Tetragonal Fr2NiH4 from first principles

Fr2NiH4 was derived from Fr2PtH4 (I4/mmm; itself a constructed crystal) by replacing Pt by Ni.

The geometry is from HSE06 (VASP, 520 eV cutoff) under symmetry constraints. Values from r2SCAN (VASP), the machine-learned potential PET-MAD-S 1.6 and r2SCAN+rVV10 (VASP) follow a separate relaxation.

Computing times, on virtual CPUs of a shared Intel Xeon server
Method | k-points | One run
HSE06 (VASP) | 3×3×3 | 5.9 min on 2 CPUs
r2SCAN (VASP) | 5×5×5 | 5.1 min on 1 CPU
r2SCAN+rVV10 (VASP) | 5×5×5 | 4.3 min on 12 CPUs
M06-SX (VASP) | 3×3×3 | 4 min on 16 CPUs
PET-MAD-S 1.6 | n/a | under 1 s on 1 CPU
One run is the wall time to compute the 7-atom cell from scratch, at fixed geometry with those k-points, plus any analysis of its bands, orbitals and charges, which differs between methods. Semilocal runs correct the energies, forces and stresses of HSE06 (VASP) and M06-SX (VASP) for a coarse k-mesh, and a single run's time leaves them out.

The properties listed below are for a state with no moment on Ni. The HSE06 k-mesh is coarse, which can put its gap about 0.05 eV off.

Property | HSE06 | r2SCAN | PET-MAD-S 1.6 | r2SCAN+rVV10
Band gap (eV) | 2.51 | 1.15 | n/a | 1.08
Formation energy (eV/atom) | −0.222 | −0.208 | n/a | −0.212
Volume per atom (Å³) | 24.63 | 24.26 | 25.37 | 23.40
Bulk modulus (GPa) | 12 | 13 | 13 | n/a
Harmonic-mean electron mass (m_e) | 0.530 | 0.506 | n/a | 0.480
Shear modulus (GPa) | 5 | 5 | 7 | n/a
Debye temperature from elasticity (K) | 117 | 117 | 134 | n/a
Highest TO phonon at Γ (cm⁻¹) | n/a | n/a | 1876 | n/a

In HSE06 the gap is indirect.

At 0 K, PBEsol in the program VASP finds no imaginary vibration at the zone centre.

data_Fr2NiH4
_symmetry_space_group_name_H-M 'I4/mmm'
_symmetry_Int_Tables_number 139
_cell_length_a 6.367
_cell_length_b 6.367
_cell_length_c 8.507
_cell_angle_alpha 90
_cell_angle_beta 90
_cell_angle_gamma 90
loop_
_atom_site_label
_atom_site_fract_x
_atom_site_fract_y
_atom_site_fract_z
H1 0.1708 0.1708 0
Ni1 0 0 0
Fr1 0 0.5 0.25

Fr has 8 H at 3.18 Å; Ni has 4 H at 1.54 Å.